Relaxed crystal structures

InSBr (P3m1), relaxed in r2SCAN+rVV10:
{"group": "P3m1", "cell": {"a": 3.834, "c": 6.149}, "sites": [["In", "1a", 0, 0, 0], ["S", "1b", "1/3", "2/3", 0.1959], ["Br", "1c", "2/3", "1/3", 0.7019]]}

GaSBr (P3m1), relaxed in r2SCAN+rVV10:
{"group": "P3m1", "cell": {"a": 3.668, "c": 6.395}, "sites": [["Ga", "1a", 0, 0, 0], ["S", "1b", "1/3", "2/3", 0.8458], ["Br", "1a", 0, 0, 0.3536]]}

AlSBr (P3m1), relaxed in r2SCAN+rVV10:
{"group": "P3m1", "cell": {"a": 3.662, "c": 6.387}, "sites": [["Al", "1a", 0, 0, 0], ["S", "1b", "1/3", "2/3", 0.852], ["Br", "1a", 0, 0, 0.3495]]}

ZnAlS2Br (P3m1), relaxed in r2SCAN+rVV10:
{"group": "P3m1", "cell": {"a": 3.745, "c": 9.128}, "sites": [["S", "1b", "1/3", "2/3", 0], ["Al", "1a", 0, 0, 0.0913], ["S", "1a", 0, 0, 0.335], ["Zn", "1c", "2/3", "1/3", 0.4407], ["Br", "1c", "2/3", "1/3", 0.6881]]}

Mg2ZnS2Br2 (P3m1), relaxed in r2SCAN+rVV10:
{"group": "P3m1", "cell": {"a": 3.777, "c": 12.383}, "sites": [["Br", "1a", 0, 0, 0], ["Mg", "1b", "1/3", "2/3", 0.1162], ["S", "1c", "2/3", "1/3", 0.2449], ["Zn", "1a", 0, 0, 0.3406], ["S", "1a", 0, 0, 0.5146], ["Mg", "1c", "2/3", "1/3", 0.6157], ["Br", "1b", "1/3", "2/3", 0.7455]]}

Mg3ZnS3Br2 (R3m), no spin, relaxed in r2SCAN+rVV10:
{"group": "R3m", "cell": {"a": 3.748, "c": 46.266}, "sites": [["Br", "3a", 0, 0, 0], ["Mg", "3a", 0, 0, 0.3649], ["S", "3a", 0, 0, 0.732], ["Mg", "3a", 0, 0, 0.0957], ["S", "3a", 0, 0, 0.4633], ["Zn", "3a", 0, 0, 0.8226], ["S", "3a", 0, 0, 0.8691], ["Mg", "3a", 0, 0, 0.5632], ["Br", "3a", 0, 0, 0.2646]]}

Mg3ZnS3Br2 (P3m1), no spin, relaxed in r2SCAN+rVV10:
{"group": "P3m1", "cell": {"a": 3.749, "c": 15.422}, "sites": [["Br", "1a", 0, 0, 0], ["Mg", "1b", "1/3", "2/3", 0.0946], ["S", "1c", "2/3", "1/3", 0.1975], ["Zn", "1a", 0, 0, 0.2755], ["S", "1a", 0, 0, 0.415], ["Mg", "1c", "2/3", "1/3", 0.497], ["S", "1b", "1/3", "2/3", 0.5993], ["Mg", "1a", 0, 0, 0.6908], ["Br", "1c", "2/3", "1/3", 0.794]]}

Ca3ZnS3Br2 (P3m1), relaxed in r2SCAN:
{"group": "P3m1", "cell": {"a": 4.056, "c": 16.319}, "sites": [["Br", "1a", 0, 0, 0], ["Ca", "1b", "1/3", "2/3", 0.0978], ["S", "1c", "2/3", "1/3", 0.2029], ["Zn", "1a", 0, 0, 0.2697], ["S", "1a", 0, 0, 0.4016], ["Ca", "1c", "2/3", "1/3", 0.4904], ["S", "1b", "1/3", "2/3", 0.5948], ["Ca", "1a", 0, 0, 0.692], ["Br", "1c", "2/3", "1/3", 0.7961]]}

Mg5S4Br2 (P3m1), no spin, relaxed in r2SCAN+rVV10:
{"group": "P3m1", "cell": {"a": 3.754, "c": 18.604}, "sites": [["Br", "1a", 0, 0, 0], ["Mg", "1b", "1/3", "2/3", 0.0779], ["S", "1c", "2/3", "1/3", 0.1625], ["Mg", "1a", 0, 0, 0.2375], ["S", "1b", "1/3", "2/3", 0.3223], ["Mg", "1c", "2/3", "1/3", 0.3944], ["S", "1c", "2/3", "1/3", 0.5155], ["Mg", "1b", "1/3", "2/3", 0.5844], ["S", "1a", 0, 0, 0.6697], ["Mg", "1c", "2/3", "1/3", 0.7448], ["Br", "1b", "1/3", "2/3", 0.8309]]}

LiMg3S2Br3 (P3m1), relaxed in r2SCAN+rVV10:
{"group": "P3m1", "cell": {"a": 3.785, "c": 15.728}, "sites": [["Br", "1a", 0, 0, 0], ["Mg", "1b", "1/3", "2/3", 0.0923], ["S", "1c", "2/3", "1/3", 0.1907], ["Mg", "1a", 0, 0, 0.2802], ["S", "1b", "1/3", "2/3", 0.3785], ["Mg", "1c", "2/3", "1/3", 0.4683], ["Br", "1a", 0, 0, 0.5675], ["Li", "1a", 0, 0, 0.7431], ["Br", "1c", "2/3", "1/3", 0.7952]]}

NaCa3S2Br3 (P3m1), relaxed in r2SCAN+rVV10:
{"group": "P3m1", "cell": {"a": 4.16, "c": 16.704}, "sites": [["Br", "1a", 0, 0, 0], ["Ca", "1b", "1/3", "2/3", 0.0898], ["S", "1c", "2/3", "1/3", 0.191], ["Ca", "1a", 0, 0, 0.2814], ["S", "1b", "1/3", "2/3", 0.3822], ["Ca", "1c", "2/3", "1/3", 0.4731], ["Br", "1a", 0, 0, 0.5723], ["Na", "1a", 0, 0, 0.7524], ["Br", "1c", "2/3", "1/3", 0.817]]}

LiAlSBr2 (P3m1), relaxed in r2SCAN:
{"group": "P3m1", "cell": {"a": 3.795, "c": 9.987}, "sites": [["S", "1b", "1/3", "2/3", 0], ["Al", "1a", 0, 0, 0.0838], ["Br", "1a", 0, 0, 0.3102], ["Li", "1a", 0, 0, 0.5916], ["Br", "1c", "2/3", "1/3", 0.6806]]}

LiGa2S2Br (P3m1), relaxed in r2SCAN:
{"group": "P3m1", "cell": {"a": 3.711, "c": 11.268}, "sites": [["S", "1b", "1/3", "2/3", 0], ["Ga", "1a", 0, 0, 0.0864], ["Ga", "1a", 0, 0, 0.3038], ["S", "1b", "1/3", "2/3", 0.3959], ["Li", "1b", "1/3", "2/3", 0.6303], ["Br", "1a", 0, 0, 0.7128]]}

LiMg3S2Br3 (P3m1), no spin, relaxed in r2SCAN+rVV10:
{"group": "P3m1", "cell": {"a": 3.761, "c": 15.927}, "sites": [["Br", "1a", 0, 0, 0], ["Mg", "1b", "1/3", "2/3", 0.0911], ["S", "1c", "2/3", "1/3", 0.1917], ["Mg", "1b", "1/3", "2/3", 0.2826], ["S", "1a", 0, 0, 0.3823], ["Mg", "1b", "1/3", "2/3", 0.4741], ["Br", "1c", "2/3", "1/3", 0.572], ["Li", "1c", "2/3", "1/3", 0.7453], ["Br", "1b", "1/3", "2/3", 0.7981]]}

LiMg3S2Br3 (P3m1), relaxed in r2SCAN+rVV10:
{"group": "P3m1", "cell": {"a": 3.761, "c": 15.928}, "sites": [["Br", "1a", 0, 0, 0], ["Mg", "1b", "1/3", "2/3", 0.0911], ["S", "1c", "2/3", "1/3", 0.1917], ["Mg", "1b", "1/3", "2/3", 0.2826], ["S", "1a", 0, 0, 0.3823], ["Mg", "1b", "1/3", "2/3", 0.4741], ["Br", "1c", "2/3", "1/3", 0.572], ["Li", "1c", "2/3", "1/3", 0.7453], ["Br", "1b", "1/3", "2/3", 0.7981]]}
